Relaxed structures from a DFT study of an O vacancy in amorphous Ga-Zn oxide (Ga:Zn = 5:1)

They can include metastable forms and reference structures, such as a clean host or a free molecule. Learned potentials proposed many of the starting structures, and made any amorphous part.

A periodic cell (Ga60O101Zn12, charge +2), relaxed in HSE06:
173
Lattice="12.803 0 0 0 12.803 0 0 0 12.803" pbc="T T T"
O 0.439 2.112 0.104
O 2.452 8.181 0.145
Zn 11.839 10.675 0.063
Ga 2.361 9.98 0.213
O 10.119 1.427 0.418
Ga 9.575 3.139 0.391
Ga 3.942 7.213 0.495
O 5.335 0.261 0.572
O 9.026 11.803 0.579
O 7.589 6.326 0.676
Ga 2.158 2.199 0.818
O 11.045 4.236 0.812
O 10.431 9.351 0.801
O 12.619 7.392 0.888
Ga 7.136 12.476 0.894
Ga 6.851 7.996 0.964
Ga 5.76 2.133 1.122
O 5.598 4.174 1.095
O 11.958 12.284 1.257
O 2.309 0.379 1.404
O 1.069 10.536 1.443
O 3.834 10.565 1.354
Zn 1.182 6.048 1.522
Ga 8.685 10.158 1.615
Ga 3.996 12.395 1.62
Ga 10.206 12.717 1.749
Ga 7.115 4.946 1.759
O 5.167 7.99 1.802
O 7.292 1.314 1.942
O 8.556 3.695 1.881
O 3.109 6.122 1.908
Ga 11.344 8.17 1.938
O 1.955 3.346 2.245
O 7.029 11.201 2.214
Ga 0.773 12.373 2.218
O 4.363 2.247 2.276
Zn 3.857 4.207 2.326
Ga 10.948 5.157 2.393
O 7.989 8.601 2.401
O 10.163 6.849 2.657
Ga 4.327 9.374 2.728
O 12.695 5.517 2.802
O 9.828 11.095 2.827
Ga 8.512 2.171 3.026
Ga 1.144 9.612 3.072
O 0.149 1.113 3.204
O 10.02 1.097 3.175
O 7.244 5.829 3.348
O 2.683 8.639 3.278
O 4.688 12.566 3.319
O 12.317 8.827 3.372
Ga 8.528 7.246 3.485
Ga 1.36 2.449 3.729
Ga 3.212 6.686 3.739
O 1.197 11.357 3.804
Ga 4.5 1.469 3.946
Ga 6.304 11.597 3.883
O 10.817 4.278 3.975
O 4.472 5.131 3.981
O 5.197 10.094 4.21
Ga 11.432 0.922 4.465
Ga 12.69 4.939 4.513
Ga 9.699 10.841 4.599
O 2.926 2.14 4.677
O 1.803 6.006 4.678
Ga 6.093 6.503 4.658
O 4.57 7.602 4.702
O 8.307 2.735 4.761
O 5.54 2.61 4.96
O 6.538 0.176 5.143
O 0.542 3.345 5.105
O 7.66 7.527 5.091
O 7.874 10.817 5.104
Zn 11.798 8.539 5.272
O 10.056 9.187 5.333
Ga 9.885 3.556 5.365
O 10.769 12.114 5.359
Ga 1.431 12.184 5.408
Ga 4.734 4.178 5.561
O 0.086 0.606 5.708
Ga 4.626 9.161 5.734
O 10.963 2.148 5.796
Ga 7.038 1.881 5.902
O 3.064 12.758 5.871
O 12.226 6.008 5.956
O 0.731 8.498 6.075
Zn 8.228 9.005 6.118
O 5.753 5.588 6.228
Ga 1.155 6.709 6.201
Ga 3.082 1.938 6.569
O 3.292 10.041 6.614
Ga 7.308 11.889 6.565
Ga 12.672 2.331 6.678
O 9.741 4.788 6.664
O 0.637 11.204 6.794
O 3.621 3.741 6.931
Ga 11.778 12.119 6.925
O 8.087 0.663 7.113
O 5.716 8.495 7.115
Ga 1.591 9.696 7.172
O 5.653 11.244 7.229
Ga 4.014 12.065 7.245
O 6.733 3.091 7.341
O 1.53 1.762 7.516
O 4.492 1.172 7.566
Ga 11.352 5.259 7.566
O 2.069 6.505 7.742
Ga 5.782 6.684 7.706
O 7.947 10.289 7.749
Zn 8.204 4.383 7.839
O 12.362 3.725 7.877
O 12.07 0.661 8.25
O 7.428 6.114 8.294
O 10.879 11.089 8.281
Zn 3.193 4.941 8.403
Ga 6.152 9.835 8.441
Ga 5.538 2.348 8.545
O 12.145 6.858 8.46
O 9.62 8.238 8.611
O 2.868 11.952 8.731
Ga 1.267 0.384 8.807
Ga 8.446 1.283 8.824
Ga 9.47 10.08 8.834
O 9.152 2.948 8.894
O 1.369 9.146 8.931
O 4.527 6.368 9.002
Ga 1.023 7.294 9.009
O 10.294 5.368 9.238
Ga 8.109 7.41 9.329
O 6.723 1.277 9.503
Zn 0.495 3.226 9.511
O 6.628 8.422 9.635
Ga 11.329 12.367 9.639
Ga 10.757 7.102 9.704
O 0.387 11.864 9.799
O 9.498 0.2 9.851
O 4.566 3.19 9.908
O 2.053 4.349 9.861
O 5.414 10.645 9.996
O 1.555 1.617 10.16
Ga 10.142 3.781 10.169
Ga 1.207 10.368 10.319
Ga 3.919 11.656 10.257
Ga 3.212 2.128 10.634
O 9.14 10.3 10.631
Ga 5.17 6.595 10.702
O 4.299 0.549 10.79
O 1.26 6.967 10.781
O 11.797 3.346 10.861
O 8.917 7.074 10.921
O 6.285 5.183 11.033
O 11.357 7.989 11.136
Ga 6.086 0.886 11.181
Ga 2.114 5.386 11.322
Zn 6.343 9.502 11.316
O 2.738 10.764 11.338
Ga 9.125 12.01 11.431
O 11.133 12.098 11.515
O 9.044 3.918 11.655
Zn 8.041 5.567 11.734
Ga 5.123 3.958 11.804
O 7.312 12.49 11.807
O 3.848 5.697 11.906
Zn 9.545 8.733 11.854
O 0.446 9.728 11.86
Ga 0.185 7.889 11.994
O 5.322 7.857 12.037
O 6.2 2.448 12.147
O 3.362 2.861 12.344
Zn 11.888 0.842 12.497
Ga 12.482 3.743 12.541
O 0.999 4.965 12.68
O 7.628 9.356 12.775

A periodic cell (Ga60O101Zn12, charge +2), relaxed in r2SCAN:
173
Lattice="12.803 0 0 0 12.803 0 0 0 12.803" pbc="T T T"
O 0.349 2.111 0.018
O 2.381 8.157 0.048
Zn 11.855 10.646 0.204
Ga 9.507 3.115 0.303
Ga 2.326 9.947 0.261
Ga 3.881 7.196 0.434
O 10.066 1.398 0.478
O 7.615 6.311 0.621
O 5.321 0.188 0.745
Ga 2.053 2.139 0.733
O 9.02 11.71 0.67
O 10.999 4.21 0.771
O 12.639 7.324 0.917
Ga 6.826 7.953 0.91
O 10.446 9.285 0.908
Ga 7.145 12.422 0.999
O 5.427 4.221 1.053
Ga 5.859 2.051 1.242
O 2.164 0.327 1.332
O 3.799 10.521 1.371
O 11.949 12.296 1.417
Zn 1.154 5.958 1.528
O 0.977 10.444 1.492
O 8.305 3.619 1.638
Ga 3.863 12.367 1.631
Ga 6.992 4.95 1.661
O 5.143 7.988 1.698
Ga 8.711 10.064 1.705
Ga 10.15 12.651 1.827
O 3.066 6.109 1.851
O 7.409 1.23 2.021
Ga 11.395 8.082 2.009
O 1.953 3.247 2.203
O 7.01 11.098 2.293
Zn 3.829 4.059 2.353
O 7.978 8.492 2.41
Ga 0.788 12.293 2.371
O 4.577 2.182 2.497
Ga 11.006 4.956 2.467
O 10.27 6.7 2.686
Ga 4.46 9.348 2.756
O 12.734 5.33 2.905
Ga 8.651 2.34 3.02
O 9.832 10.988 2.963
Ga 1.174 9.509 3.136
O 9.958 0.98 3.258
O 7.262 5.745 3.291
O 2.777 8.626 3.292
Ga 8.612 7.088 3.381
O 10.199 3.742 3.535
O 12.375 8.681 3.475
O 3.946 12.489 3.459
O 0.228 0.994 3.574
Ga 3.41 6.723 3.61
Ga 1.385 2.494 3.778
O 4.375 5.093 3.922
O 1.389 11.242 3.889
Ga 6.553 11.508 4.03
Ga 4.6 1.341 4.168
O 4.929 7.719 4.303
O 5.146 10.256 4.267
Ga 11.364 0.885 4.435
O 2.957 2.286 4.674
Ga 0.358 5.364 4.674
O 1.959 6.293 4.748
Ga 6.293 6.522 4.674
O 8.285 2.652 4.831
Ga 9.802 10.756 4.753
Ga 2.96 11.633 4.805
O 6.226 0.339 4.852
O 0.532 3.566 5.049
O 7.965 7.361 5.093
O 5.431 2.683 5.204
O 7.986 11.059 5.216
Ga 9.875 3.514 5.327
Zn 11.94 8.207 5.414
O 11.01 12.09 5.398
Ga 4.606 4.285 5.561
O 10.281 9.218 5.622
Ga 4.638 9.049 5.749
O 11.122 2.137 5.763
O 12.002 6.232 5.782
Ga 6.971 1.952 5.939
O 3.381 0.182 5.956
O 3.185 10.287 6.109
O 5.718 5.647 6.165
O 0.89 8.647 6.209
Ga 2.067 7.205 6.342
Zn 8.851 8.226 6.496
Ga 3.003 2.098 6.554
Ga 12.682 2.699 6.616
O 9.745 4.817 6.551
O 3.768 7.677 6.7
Ga 7.395 11.844 6.787
O 3.409 3.924 6.903
O 6.007 8.702 7.043
O 7.979 0.733 7.084
O 1.294 1.641 7.099
O 0.752 11.644 7.077
Ga 11.746 11.971 7.079
Ga 1.628 10.048 7.165
O 5.646 11.418 7.309
O 6.759 3.179 7.432
Ga 11.337 5.481 7.444
Ga 4.19 12.473 7.496
Ga 5.448 6.891 7.559
Zn 8.179 4.514 7.776
O 1.65 6.265 7.841
O 4.31 1.499 7.864
O 12.349 3.952 7.875
O 7.24 6.209 8.139
O 7.898 10.642 8.111
O 11.926 0.646 8.242
O 11.864 7.127 8.394
O 9.341 8.279 8.435
O 10.926 10.975 8.43
Ga 1.15 0.253 8.526
Zn 3.068 5.018 8.464
Ga 6.145 9.951 8.506
Ga 5.605 2.546 8.691
O 9.197 2.931 8.745
O 2.912 11.888 8.71
Ga 8.431 1.298 8.841
Ga 0.794 7.442 8.919
O 1.38 9.256 8.895
O 4.443 6.36 9.021
Ga 9.419 10.109 8.951
O 10.176 5.39 9.108
Ga 7.871 7.406 9.29
Zn 0.472 3.216 9.465
O 6.721 1.314 9.562
Ga 10.564 7.077 9.749
O 6.496 8.494 9.682
Ga 11.324 12.392 9.735
O 1.604 1.613 9.767
O 9.459 0.171 9.881
O 2.076 4.217 9.943
O 0.378 11.959 9.902
Ga 10.14 3.783 10.031
O 4.597 3.272 10.053
O 5.384 10.729 10.086
Ga 3.844 11.677 10.335
Ga 1.129 10.398 10.356
Ga 3.143 2.184 10.539
Ga 5.125 6.552 10.691
O 1.082 6.942 10.68
O 9.179 10.256 10.75
O 4.259 0.579 10.831
O 11.785 3.392 10.757
O 8.832 7.091 10.809
O 6.262 5.161 11.074
Ga 6.058 0.866 11.232
O 11.236 7.878 11.215
Ga 2.036 5.431 11.274
Zn 6.275 9.527 11.37
O 2.651 10.792 11.404
O 9.055 3.897 11.533
Ga 9.101 11.988 11.502
O 11.09 12.082 11.617
Zn 8.04 5.53 11.679
O 0.324 9.697 11.848
Ga 5.083 3.924 11.886
O 3.768 5.715 11.874
Zn 9.509 8.697 11.944
O 7.296 12.478 11.898
O 5.304 7.835 12.012
Ga 0.129 7.851 12.001
O 6.192 2.4 12.253
O 3.277 2.787 12.322
Ga 12.411 3.762 12.46
Zn 11.831 0.799 12.589
O 0.949 4.957 12.653
O 7.633 9.331 12.785

A periodic cell (Ga60O101Zn12, charge +2), relaxed in HSE06:
173
Lattice="12.803 0 0 0 12.803 0 0 0 12.803" pbc="T T T"
O 0.352 2.117 0.018
O 2.39 8.173 0.051
Zn 11.848 10.655 0.192
Ga 9.508 3.125 0.317
Ga 2.341 9.955 0.264
Ga 3.88 7.205 0.429
O 10.065 1.411 0.489
O 7.592 6.306 0.623
Ga 2.05 2.135 0.734
O 9.028 11.713 0.669
O 5.331 0.176 0.768
O 11.005 4.204 0.783
O 12.639 7.333 0.91
Ga 6.839 7.958 0.926
O 10.448 9.288 0.912
Ga 7.155 12.422 1.003
O 5.435 4.193 1.065
O 2.172 0.331 1.343
Ga 5.866 2.037 1.252
O 3.801 10.531 1.376
O 11.951 12.3 1.415
Zn 1.155 5.968 1.522
O 0.988 10.454 1.482
O 8.305 3.619 1.65
Ga 6.989 4.944 1.665
O 5.149 8.012 1.677
Ga 8.726 10.073 1.707
Ga 3.868 12.371 1.65
Ga 10.153 12.658 1.826
O 3.071 6.129 1.852
O 7.422 1.232 2.019
Ga 11.398 8.083 2.003
O 1.966 3.233 2.206
O 7.035 11.105 2.298
Zn 3.839 4.04 2.366
O 7.999 8.495 2.404
Ga 0.789 12.295 2.363
O 4.59 2.16 2.509
Ga 11.011 4.958 2.473
O 10.272 6.701 2.68
Ga 4.457 9.35 2.751
O 12.735 5.333 2.907
Ga 8.657 2.337 3.025
O 9.838 11.002 2.963
Ga 1.18 9.515 3.12
O 9.976 0.991 3.253
O 7.253 5.759 3.285
O 2.781 8.638 3.293
Ga 8.615 7.085 3.371
O 10.191 3.758 3.542
O 12.386 8.684 3.458
O 3.942 12.475 3.478
O 0.234 0.996 3.574
Ga 3.412 6.718 3.611
Ga 1.397 2.488 3.779
O 4.346 5.078 3.933
O 1.378 11.247 3.879
Ga 6.56 11.498 4.033
Ga 4.605 1.327 4.178
O 4.928 7.707 4.293
O 5.172 10.233 4.257
Ga 11.374 0.891 4.434
O 2.958 2.264 4.68
Ga 0.364 5.371 4.672
O 1.952 6.314 4.745
Ga 6.305 6.537 4.68
O 8.294 2.64 4.836
Ga 9.81 10.776 4.751
Ga 2.931 11.643 4.814
O 6.227 0.33 4.852
O 0.552 3.573 5.041
O 7.979 7.36 5.084
O 5.432 2.675 5.212
O 7.997 11.074 5.218
Ga 9.88 3.51 5.329
Zn 11.952 8.212 5.398
O 11.015 12.105 5.404
Ga 4.617 4.282 5.564
O 10.293 9.234 5.603
Ga 4.634 9.048 5.737
O 11.144 2.15 5.751
O 12.003 6.23 5.78
Ga 6.974 1.953 5.942
O 3.369 0.176 5.968
O 3.179 10.286 6.098
O 5.719 5.654 6.156
O 0.889 8.654 6.22
Ga 2.067 7.219 6.338
Zn 8.873 8.246 6.476
Ga 3.006 2.095 6.559
Ga 12.7 2.716 6.604
O 9.754 4.801 6.559
O 3.769 7.676 6.682
Ga 7.392 11.849 6.787
O 3.418 3.917 6.9
O 5.989 8.707 7.041
O 7.969 0.735 7.092
O 1.295 1.649 7.105
O 0.75 11.644 7.081
Ga 11.749 11.973 7.083
Ga 1.628 10.052 7.169
O 5.648 11.428 7.314
O 6.757 3.171 7.439
Ga 11.343 5.477 7.446
Ga 4.187 12.47 7.498
Ga 5.446 6.896 7.556
Zn 8.179 4.511 7.781
O 1.651 6.289 7.837
O 4.314 1.492 7.86
O 12.363 3.957 7.866
O 7.232 6.207 8.14
O 7.897 10.643 8.101
O 11.928 0.638 8.248
O 11.862 7.12 8.402
O 9.341 8.285 8.425
O 10.915 10.981 8.422
Ga 1.142 0.255 8.53
Zn 3.051 5.024 8.45
Ga 6.145 9.958 8.5
Ga 5.602 2.535 8.693
O 2.914 11.891 8.713
Ga 8.426 1.297 8.846
O 9.182 2.932 8.776
Ga 0.789 7.45 8.919
O 1.375 9.261 8.895
Ga 9.412 10.112 8.946
O 4.446 6.355 9.014
O 10.189 5.381 9.111
Ga 7.87 7.415 9.27
Zn 0.474 3.222 9.472
O 6.72 1.314 9.569
Ga 10.556 7.069 9.747
O 6.514 8.512 9.661
Ga 11.317 12.386 9.73
O 1.612 1.613 9.767
O 9.452 0.164 9.874
O 2.064 4.241 9.936
O 0.372 11.953 9.895
Ga 10.137 3.787 10.047
O 4.591 3.245 10.059
O 5.37 10.715 10.082
Ga 3.839 11.661 10.334
Ga 1.121 10.398 10.358
Ga 3.154 2.149 10.546
Ga 5.094 6.513 10.696
O 1.072 6.956 10.682
O 9.194 10.262 10.743
O 4.266 0.556 10.841
O 11.782 3.395 10.765
O 8.818 7.081 10.787
O 6.236 5.136 11.089
Ga 6.062 0.857 11.234
O 11.212 7.856 11.222
Ga 2.02 5.441 11.271
Zn 6.249 9.489 11.362
O 2.637 10.793 11.404
Ga 9.101 11.986 11.497
O 9.063 3.913 11.552
O 11.085 12.099 11.609
Zn 8.017 5.534 11.673
O 0.298 9.694 11.831
Ga 5.072 3.893 11.896
O 3.746 5.711 11.881
Zn 9.493 8.694 11.936
O 7.305 12.484 11.906
O 5.285 7.814 11.987
Ga 0.103 7.856 11.993
O 6.18 2.38 12.262
O 3.275 2.77 12.32
Ga 12.409 3.764 12.465
Zn 11.822 0.811 12.598
O 0.938 4.962 12.649
O 7.629 9.319 12.777

A periodic cell (Ga60O101Zn12, charge +2), relaxed in r2SCAN:
173
Lattice="12.803 0 0 0 12.803 0 0 0 12.803" pbc="T T T"
O 2.401 8.133 0.094
Zn 11.873 10.631 0.217
Ga 9.544 3.113 0.307
Ga 2.296 9.925 0.261
Ga 3.912 7.182 0.417
O 10.09 1.389 0.477
O 7.62 6.304 0.631
O 5.325 0.188 0.721
O 9.016 11.726 0.679
Ga 2.082 2.125 0.752
O 11.037 4.191 0.794
O 12.631 7.33 0.919
Ga 6.861 7.949 0.93
O 10.456 9.284 0.902
Ga 7.145 12.445 1.01
O 5.468 4.192 1.065
Ga 5.824 2.076 1.221
O 2.197 0.319 1.385
O 3.771 10.508 1.402
O 11.975 12.298 1.421
Zn 1.154 5.974 1.523
O 0.96 10.424 1.52
O 8.334 3.604 1.636
Ga 3.896 12.348 1.625
Ga 7.027 4.939 1.673
O 5.162 7.972 1.684
Ga 8.733 10.065 1.686
Ga 10.176 12.658 1.816
O 3.083 6.078 1.856
Ga 11.401 8.092 2.03
O 7.331 1.25 2.078
O 1.883 3.262 2.193
Zn 3.786 4.118 2.285
O 7.013 11.095 2.286
O 4.411 2.196 2.356
O 8.003 8.5 2.419
Ga 0.81 12.273 2.389
Ga 11.016 4.96 2.484
O 10.276 6.704 2.7
Ga 4.422 9.294 2.743
O 12.742 5.357 2.919
O 9.856 10.999 2.942
Ga 8.643 2.338 3.022
Ga 1.175 9.495 3.172
O 9.941 0.971 3.255
O 7.302 5.726 3.305
O 2.76 8.571 3.301
Ga 8.632 7.106 3.423
O 10.214 3.734 3.546
O 12.356 8.704 3.513
O 4.162 12.512 3.459
O 0.207 0.973 3.58
Ga 3.412 6.668 3.632
Ga 1.288 2.524 3.758
O 4.384 5.03 3.925
O 1.538 11.238 3.87
Ga 4.394 1.459 4.046
Ga 6.573 11.411 4.027
O 4.923 7.686 4.289
O 5.071 10.245 4.268
Ga 11.344 0.876 4.439
O 2.854 2.3 4.679
Ga 0.345 5.378 4.694
Ga 6.312 6.511 4.666
Ga 9.869 10.722 4.716
O 8.28 2.639 4.831
O 1.975 6.256 4.78
Ga 3.135 11.566 4.775
O 6.503 0.085 5.149
O 5.447 2.543 5.103
O 0.469 3.571 5.056
O 7.918 7.413 5.092
O 7.992 10.759 5.201
Ga 9.875 3.499 5.334
O 11.016 12.08 5.399
Ga 4.686 4.206 5.549
Zn 11.873 8.196 5.502
O 10.232 9.214 5.655
O 11.106 2.109 5.779
O 11.986 6.228 5.799
Ga 4.642 8.993 5.752
O 3.429 0.162 5.917
Ga 7.009 1.859 5.934
O 5.762 5.596 6.146
O 0.907 8.638 6.197
O 3.228 10.263 6.152
Zn 8.329 8.851 6.297
Ga 2.087 7.197 6.358
Ga 2.996 2.059 6.566
Ga 12.662 2.682 6.634
O 9.739 4.776 6.572
O 3.809 7.635 6.715
Ga 7.359 11.88 6.65
O 3.487 3.865 6.898
O 6.092 8.658 6.975
O 8.09 0.694 7.128
O 1.287 1.621 7.094
O 0.744 11.629 7.094
Ga 11.737 11.967 7.092
Ga 1.632 10.042 7.165
O 6.714 3.129 7.361
O 5.667 11.391 7.372
Ga 11.317 5.479 7.458
Ga 4.187 12.427 7.485
Ga 5.494 6.826 7.562
Zn 8.154 4.478 7.761
O 4.292 1.45 7.872
O 12.341 3.942 7.886
O 1.691 6.245 7.85
O 7.966 10.478 7.877
O 7.211 6.137 8.212
O 11.935 0.639 8.258
O 11.914 7.117 8.384
Ga 1.146 0.238 8.535
Zn 3.095 4.975 8.455
O 9.414 8.262 8.537
Ga 6.189 9.94 8.492
O 10.925 10.985 8.453
Ga 5.598 2.505 8.668
O 2.916 11.856 8.713
O 9.158 2.962 8.781
Ga 8.462 1.294 8.861
Ga 0.826 7.419 8.929
O 1.401 9.241 8.896
Ga 9.427 10.081 8.936
O 4.45 6.336 9.015
O 10.199 5.42 9.125
Ga 7.924 7.385 9.269
O 6.731 1.301 9.549
Zn 0.469 3.216 9.474
O 6.525 8.48 9.633
Ga 10.575 7.146 9.704
O 1.608 1.608 9.759
Ga 11.335 12.379 9.755
O 9.494 0.205 9.927
O 2.081 4.213 9.941
O 0.391 11.947 9.923
O 4.596 3.253 10.028
Ga 10.146 3.815 10.041
O 5.435 10.723 10.09
Ga 3.877 11.649 10.328
Ga 1.162 10.386 10.355
Ga 3.149 2.163 10.536
Ga 5.147 6.529 10.677
O 1.097 6.943 10.699
O 9.105 10.287 10.725
O 4.265 0.561 10.822
O 11.787 3.386 10.77
O 8.817 7.085 10.845
O 6.271 5.137 11.078
Ga 6.063 0.858 11.219
O 11.241 7.947 11.182
Ga 2.047 5.423 11.276
Zn 6.31 9.492 11.349
O 2.686 10.769 11.407
Ga 9.104 11.998 11.513
O 9.074 3.902 11.553
O 11.102 12.044 11.636
Zn 8.046 5.527 11.685
Ga 5.09 3.909 11.865
O 3.785 5.695 11.878
Zn 9.493 8.705 11.912
O 0.387 9.691 11.878
O 7.311 12.505 11.911
Ga 0.105 7.847 11.996
O 5.317 7.822 11.983
O 6.191 2.393 12.234
O 3.287 2.778 12.318
Ga 12.439 3.74 12.469
Zn 11.858 0.779 12.581
O 0.961 4.955 12.658
O 0.387 2.084 12.801
O 7.645 9.329 12.793

A periodic cell (Ga60O101Zn12, charge +2), relaxed in HSE06:
173
Lattice="12.803 0 0 0 12.803 0 0 0 12.803" pbc="T T T"
O 0.383 2.092 -0.001
O 2.406 8.146 0.101
Zn 11.863 10.638 0.2
Ga 9.544 3.124 0.318
Ga 2.309 9.931 0.266
Ga 3.91 7.189 0.412
O 10.087 1.403 0.488
O 7.588 6.298 0.634
Ga 2.073 2.12 0.749
O 9.027 11.727 0.674
O 5.333 0.169 0.762
O 11.041 4.188 0.804
O 12.631 7.338 0.913
Ga 6.872 7.955 0.947
O 10.458 9.285 0.906
Ga 7.156 12.442 1.013
O 5.469 4.16 1.076
Ga 5.828 2.053 1.235
O 2.198 0.322 1.391
O 3.772 10.518 1.408
O 11.972 12.301 1.413
Zn 1.155 5.983 1.517
O 0.973 10.435 1.511
O 8.334 3.605 1.647
Ga 7.019 4.929 1.676
O 5.165 7.995 1.663
Ga 8.752 10.07 1.685
Ga 3.892 12.35 1.657
Ga 10.177 12.664 1.814
O 3.089 6.09 1.858
Ga 11.401 8.089 2.024
O 7.352 1.25 2.068
O 1.901 3.247 2.195
Zn 3.793 4.1 2.295
O 7.052 11.1 2.289
O 4.432 2.167 2.383
O 8.026 8.5 2.409
Ga 0.799 12.28 2.374
Ga 11.023 4.96 2.489
O 10.276 6.7 2.693
Ga 4.423 9.299 2.739
O 12.746 5.359 2.923
O 9.867 11.012 2.941
Ga 8.651 2.335 3.024
Ga 1.175 9.5 3.155
O 9.957 0.98 3.251
O 7.289 5.732 3.299
O 2.764 8.592 3.305
Ga 8.63 7.095 3.408
O 12.364 8.702 3.496
O 4.102 12.493 3.498
O 0.209 0.985 3.573
O 10.209 3.745 3.55
Ga 3.413 6.662 3.63
Ga 1.299 2.524 3.759
O 4.358 5.01 3.935
O 1.475 11.248 3.87
Ga 6.604 11.386 4.031
Ga 4.39 1.44 4.069
O 5.144 10.2 4.245
O 4.915 7.663 4.282
Ga 11.354 0.884 4.437
O 2.85 2.282 4.691
Ga 0.354 5.39 4.694
Ga 6.315 6.517 4.669
Ga 9.896 10.737 4.713
O 8.285 2.631 4.831
O 1.975 6.279 4.781
Ga 3.031 11.61 4.805
O 0.486 3.582 5.048
O 6.514 0.073 5.138
O 5.44 2.527 5.124
O 7.923 7.41 5.073
O 8.022 10.771 5.209
Ga 9.877 3.496 5.332
O 11.031 12.093 5.402
Zn 11.881 8.197 5.494
Ga 4.688 4.201 5.553
O 10.242 9.224 5.639
Ga 4.651 9.007 5.728
O 11.125 2.123 5.768
O 11.989 6.226 5.798
O 3.402 0.172 5.95
Ga 7.013 1.859 5.935
O 5.751 5.605 6.139
O 3.219 10.275 6.119
O 0.91 8.648 6.209
Zn 8.328 8.87 6.254
Ga 2.1 7.221 6.353
Ga 2.993 2.062 6.581
Ga 12.676 2.703 6.622
O 9.748 4.762 6.575
O 3.816 7.667 6.71
Ga 7.359 11.885 6.65
O 3.491 3.86 6.898
O 6.093 8.668 6.958
O 8.077 0.699 7.132
O 1.282 1.636 7.107
O 0.753 11.632 7.094
Ga 11.748 11.967 7.094
Ga 1.64 10.045 7.172
O 6.718 3.123 7.368
O 5.67 11.402 7.373
Ga 11.322 5.478 7.458
Ga 4.19 12.43 7.496
Ga 5.498 6.842 7.557
Zn 8.159 4.481 7.766
O 1.702 6.275 7.842
O 4.296 1.448 7.879
O 12.352 3.949 7.879
O 7.968 10.486 7.873
O 7.213 6.146 8.2
O 11.939 0.628 8.263
Zn 3.083 4.986 8.443
O 11.918 7.106 8.394
O 10.921 10.988 8.441
Ga 1.139 0.241 8.542
Ga 6.196 9.946 8.481
O 9.425 8.266 8.55
Ga 5.6 2.501 8.671
O 2.923 11.854 8.718
O 9.149 2.964 8.808
Ga 8.46 1.296 8.863
Ga 0.826 7.425 8.929
O 1.401 9.246 8.898
Ga 9.426 10.083 8.93
O 4.461 6.33 9.003
O 10.206 5.417 9.125
Ga 7.926 7.391 9.254
Zn 0.476 3.221 9.479
O 6.734 1.304 9.555
O 6.54 8.493 9.607
Ga 10.571 7.141 9.701
Ga 11.329 12.37 9.748
O 1.619 1.606 9.762
O 9.486 0.196 9.916
O 2.07 4.239 9.931
O 0.386 11.938 9.915
O 4.593 3.224 10.04
Ga 10.144 3.824 10.054
O 5.426 10.707 10.081
Ga 3.876 11.628 10.329
Ga 1.156 10.384 10.359
Ga 3.165 2.12 10.544
Ga 5.114 6.488 10.681
O 1.091 6.957 10.701
O 9.125 10.291 10.718
O 4.276 0.533 10.834
O 11.786 3.395 10.774
O 8.8 7.073 10.83
O 6.244 5.112 11.093
Ga 6.072 0.849 11.217
O 11.22 7.92 11.193
Ga 2.031 5.432 11.273
Zn 6.285 9.451 11.337
O 2.675 10.766 11.408
Ga 9.104 11.994 11.505
O 9.082 3.918 11.568
O 11.098 12.062 11.626
Zn 8.021 5.53 11.682
Ga 5.078 3.877 11.876
O 3.763 5.689 11.884
Zn 9.474 8.697 11.901
O 0.365 9.688 11.864
O 7.317 12.507 11.919
O 5.289 7.803 11.955
Ga 0.084 7.851 11.99
O 6.176 2.368 12.247
O 3.284 2.756 12.316
Ga 12.435 3.746 12.471
Zn 11.845 0.793 12.587
O 0.952 4.959 12.654
O 7.639 9.315 12.782
